Relaxed structures: P63/mmc Mg(10-10) on Cmcm CrB(111)

7 cells of Mg(10-10) on 7 of CrB(111), with [2-423] along [31-4]; the film is strained by +1.0% and −0.5% in the plane and +0.1% along its normal. The learned potential PET-MAD placed the film on the substrate, for up to three pairs of terminations. DFT then relaxed up to 6 Å on each side of the interface, with the rest of the substrate held and the rest of the film rigid, and the same atoms of each slab alone.

The interface (B84Cr84Mg70), relaxed in r2SCAN+rVV10:
238
Lattice="-7.1791 -4.0279 0 7.1876 -12.0838 0 0 0 38.4" pbc="T T F"
B 0.508 -12.777 7.309
B 4.612 -12.777 7.309
B -0.52 -8.749 7.309
B 3.584 -8.749 7.309
B -5.651 -4.721 7.309
B -1.548 -4.721 7.309
B 2.556 -4.721 7.309
Cr -1.584 -12.232 7.622
Cr 2.52 -12.232 7.622
Cr 6.623 -12.232 7.622
Cr -2.612 -8.205 7.622
Cr 1.492 -8.205 7.622
Cr -3.64 -4.177 7.622
Cr 0.463 -4.177 7.622
B -0.538 -14.064 7.777
B 3.566 -14.064 7.777
B -1.566 -10.036 7.777
B 2.538 -10.036 7.777
B -2.594 -6.008 7.777
B 1.51 -6.008 7.777
B 0.482 -1.98 7.777
Cr 1.508 -14.725 7.906
Cr 0.48 -10.697 7.906
Cr 4.583 -10.697 7.906
Cr -4.652 -6.669 7.906
Cr -0.549 -6.669 7.906
Cr 3.555 -6.669 7.906
Cr -1.576 -2.641 7.906
B -1.523 -13.42 9.267
B 2.581 -13.42 9.267
B -2.551 -9.392 9.267
B 1.553 -9.392 9.267
B -3.579 -5.364 9.267
B 0.525 -5.364 9.267
B -0.503 -1.336 9.267
Cr 0.502 -12.788 9.463
Cr 4.605 -12.788 9.463
Cr -0.526 -8.76 9.463
Cr 3.577 -8.76 9.463
Cr -5.658 -4.732 9.463
Cr -1.554 -4.732 9.463
Cr 2.549 -4.732 9.463
Cr -1.539 -11.229 9.787
Cr 2.564 -11.229 9.787
Cr 6.668 -11.229 9.787
Cr -2.567 -7.201 9.787
Cr 1.536 -7.201 9.787
Cr -3.595 -3.173 9.787
Cr 0.508 -3.173 9.787
B 1.532 -14.637 9.984
B 0.504 -10.609 9.984
B 4.607 -10.609 9.984
B -4.628 -6.581 9.984
B -0.524 -6.581 9.984
B 3.579 -6.581 9.984
B -1.552 -2.553 9.984
B 0.511 -13.924 11.24
B -0.517 -9.896 11.24
B 3.587 -9.896 11.24
B -5.648 -5.868 11.24
B -1.545 -5.868 11.24
B 2.559 -5.868 11.24
B -2.573 -1.84 11.24
Cr -1.541 -13.316 11.398
Cr 2.563 -13.316 11.398
Cr -2.569 -9.288 11.398
Cr 1.535 -9.288 11.398
Cr -3.597 -5.26 11.398
Cr 0.507 -5.26 11.398
Cr -0.521 -1.232 11.398
Cr 0.508 -11.744 11.799
Cr 4.611 -11.744 11.799
Cr -4.624 -7.716 11.799
Cr -0.52 -7.716 11.799
Cr 3.583 -7.716 11.799
Cr -5.652 -3.688 11.799
Cr -1.548 -3.688 11.799
B -0.516 -15.166 11.958
B -1.544 -11.138 11.958
B 2.559 -11.138 11.958
B -2.572 -7.11 11.958
B 1.531 -7.11 11.958
B -3.6 -3.083 11.958
B 0.503 -3.083 11.958
B 2.564 -14.444 13.209
B -2.568 -10.416 13.209
B 1.536 -10.416 13.209
B 5.639 -10.416 13.209
B -3.596 -6.389 13.209
B 0.508 -6.389 13.209
B -0.52 -2.361 13.209
Cr 0.512 -13.839 13.369
Cr -0.516 -9.811 13.369
Cr 3.587 -9.811 13.369
Cr -5.648 -5.783 13.369
Cr -1.544 -5.783 13.369
Cr 2.559 -5.783 13.369
Cr -2.572 -1.755 13.369
Cr -1.544 -12.258 13.791
Cr 2.559 -12.256 13.807
Cr 6.661 -12.259 13.792
Cr -2.578 -8.227 13.788
Cr 1.527 -8.23 13.786
Cr -3.603 -4.203 13.793
Cr 0.504 -4.2 13.792
B 0.509 -11.656 13.943
B -4.625 -7.624 13.942
B -0.527 -7.621 13.929
B 3.583 -7.633 13.94
B -5.65 -3.606 13.945
B -1.545 -3.605 13.942
B 4.609 -11.659 13.953
B 0.513 -14.97 15.195
B -0.506 -10.934 15.21
B 3.593 -10.936 15.229
B -1.542 -6.907 15.203
B 2.562 -6.908 15.197
B -2.567 -2.879 15.186
B 1.542 -2.872 15.211
Cr 2.567 -14.361 15.377
Cr -2.573 -10.335 15.367
Cr 1.538 -10.339 15.392
Cr 5.637 -10.335 15.376
Cr -3.594 -6.302 15.387
Cr 0.504 -6.306 15.37
Cr -0.505 -2.269 15.369
Cr 0.544 -12.787 15.731
Cr -0.504 -8.762 15.686
Cr 3.604 -8.768 15.734
Cr -1.529 -4.732 15.746
Cr 2.57 -4.731 15.727
Cr 4.633 -12.786 15.771
Cr -5.617 -4.732 15.755
B -1.544 -12.166 15.911
B 6.651 -12.185 15.938
B -2.585 -8.142 15.917
B 1.524 -8.136 15.908
B -3.596 -4.116 15.943
B 0.503 -4.103 15.922
B 2.563 -12.167 15.959
Cr 0.542 -14.901 17.23
Cr -2.51 -2.768 17.209
B -2.556 -11.515 17.298
Cr -0.479 -10.877 17.32
Cr 3.621 -10.874 17.348
B -3.583 -7.508 17.345
Cr -1.516 -6.851 17.288
Cr 2.599 -6.852 17.272
B -0.485 -3.439 17.307
Cr 1.587 -2.795 17.311
B 1.565 -11.511 17.424
B 5.668 -11.497 17.358
B 0.539 -7.473 17.369
B -4.569 -3.433 17.388
Cr 2.614 -13.358 17.634
Cr -1.491 -13.304 17.574
Cr -2.547 -9.344 17.576
Cr 1.527 -9.325 17.566
Cr -3.551 -5.311 17.648
Cr 0.501 -5.333 17.56
B -0.53 -8.759 17.73
Cr -0.469 -1.261 17.662
B 0.541 -12.839 17.879
B 3.59 -8.77 17.898
B 2.515 -4.771 17.86
B -5.626 -4.696 17.936
B -1.534 -4.685 17.928
B 4.648 -12.778 18.031
Mg 0.298 -3.686 19.586
Mg 1.286 -14.829 19.694
Mg -2.598 -11.301 19.672
Mg 5.438 -10.659 19.68
Mg -3.542 -8.042 19.742
Mg -2.952 -3.345 19.65
Mg 1.52 -6.65 19.797
Mg 2.585 -9.633 19.929
Mg -0.569 -9.021 19.903
Mg 0.315 -11.968 20.047
Mg -1.528 -5.969 19.981
Mg 3.303 -12.614 20.234
Mg -4.97 -5.561 20.159
Mg -0.85 -1.189 20.471
Mg 1.808 -4.486 22.211
Mg -1.267 -3.868 22.249
Mg -0.23 -14.896 22.313
Mg -2.328 -9.207 22.291
Mg -4.359 -3.337 22.286
Mg 3.902 -10.4 22.369
Mg 0.794 -9.814 22.364
Mg 2.819 -7.468 22.806
Mg -0.23 -6.868 22.857
Mg -3.27 -6.254 22.922
Mg 1.764 -12.621 23.049
Mg -1.303 -12.046 22.977
Mg 4.862 -13.174 23.133
Mg 0.809 -1.653 23.093
Mg 1.307 -15.166 24.953
Mg 5.408 -10.563 24.953
Mg 2.33 -9.987 24.953
Mg -0.748 -9.412 24.953
Mg -3.826 -8.837 24.953
Mg 0.275 -4.233 24.953
Mg -2.803 -3.658 24.953
Mg 3.357 -12.864 25.861
Mg 0.279 -12.289 25.861
Mg 4.38 -7.686 25.861
Mg 1.303 -7.11 25.861
Mg -1.775 -6.535 25.861
Mg -4.853 -5.959 25.861
Mg -0.752 -1.356 25.861
Mg -0.232 -14.877 27.712
Mg 3.869 -10.273 27.712
Mg 0.791 -9.698 27.712
Mg -2.287 -9.123 27.712
Mg 1.814 -4.519 27.712
Mg -1.264 -3.944 27.712
Mg -4.342 -3.368 27.712
Mg 4.894 -13.152 28.565
Mg 1.817 -12.576 28.565
Mg -1.261 -12.001 28.565
Mg 2.84 -7.398 28.565
Mg -0.238 -6.822 28.565
Mg -3.316 -6.247 28.565
Mg 0.785 -1.643 28.565
Mg 1.306 -15.167 30.493
Mg 5.407 -10.563 30.493
Mg 2.329 -9.988 30.493
Mg -0.749 -9.412 30.493
Mg -3.827 -8.837 30.493
Mg 0.274 -4.234 30.493
Mg -2.804 -3.658 30.493
Mg 3.356 -12.865 31.253
Mg 0.278 -12.289 31.253
Mg 4.379 -7.686 31.253
Mg 1.301 -7.111 31.253
Mg -1.777 -6.535 31.253
Mg -4.855 -5.96 31.253
Mg -0.754 -1.356 31.253

The strained slab of P63/mmc Mg(10-10) alone (Mg70), relaxed in r2SCAN+rVV10:
70
Lattice="-7.1791 -4.0279 0 7.1876 -12.0838 0 0 0 25.6" pbc="T T F"
Mg 1.286 -15.181 6.955
Mg 5.387 -10.578 6.955
Mg 2.309 -10.003 6.955
Mg -0.769 -9.427 6.955
Mg -3.847 -8.852 6.955
Mg 0.255 -4.248 6.955
Mg -2.824 -3.673 6.955
Mg 3.337 -12.881 7.714
Mg 0.259 -12.305 7.714
Mg 4.36 -7.702 7.714
Mg 1.282 -7.127 7.714
Mg -1.796 -6.551 7.714
Mg -4.874 -5.976 7.714
Mg -0.773 -1.372 7.714
Mg -0.254 -14.896 9.641
Mg 3.847 -10.293 9.641
Mg 0.769 -9.717 9.641
Mg -2.309 -9.142 9.641
Mg 1.792 -4.538 9.641
Mg -1.285 -3.963 9.641
Mg -4.363 -3.388 9.641
Mg 4.876 -13.17 10.495
Mg 1.798 -12.594 10.495
Mg -1.28 -12.019 10.495
Mg 2.821 -7.415 10.495
Mg -0.257 -6.84 10.495
Mg -3.335 -6.264 10.495
Mg 0.766 -1.661 10.495
Mg 1.285 -15.184 12.345
Mg 5.386 -10.581 12.345
Mg 2.308 -10.005 12.345
Mg -0.77 -9.43 12.345
Mg -3.848 -8.854 12.345
Mg 0.253 -4.251 12.345
Mg -2.825 -3.676 12.345
Mg 3.336 -12.882 13.253
Mg 0.258 -12.307 13.253
Mg 4.359 -7.703 13.253
Mg 1.281 -7.128 13.253
Mg -1.797 -6.553 13.253
Mg -4.875 -5.977 13.253
Mg -0.774 -1.374 13.253
Mg -0.254 -14.895 15.105
Mg 3.847 -10.291 15.105
Mg 0.769 -9.716 15.105
Mg -2.309 -9.14 15.105
Mg 1.792 -4.537 15.105
Mg -1.285 -3.961 15.105
Mg -4.363 -3.386 15.105
Mg 4.873 -13.17 15.958
Mg 1.795 -12.594 15.958
Mg -1.283 -12.019 15.958
Mg 2.818 -7.415 15.958
Mg -0.26 -6.84 15.958
Mg -3.338 -6.264 15.958
Mg 0.763 -1.661 15.958
Mg 1.284 -15.184 17.886
Mg 5.385 -10.581 17.886
Mg 2.307 -10.006 17.886
Mg -0.771 -9.43 17.886
Mg -3.849 -8.855 17.886
Mg 0.252 -4.251 17.886
Mg -2.826 -3.676 17.886
Mg 3.334 -12.883 18.645
Mg 0.256 -12.307 18.645
Mg 4.357 -7.704 18.645
Mg 1.279 -7.128 18.645
Mg -1.799 -6.553 18.645
Mg -4.877 -5.977 18.645
Mg -0.776 -1.374 18.645
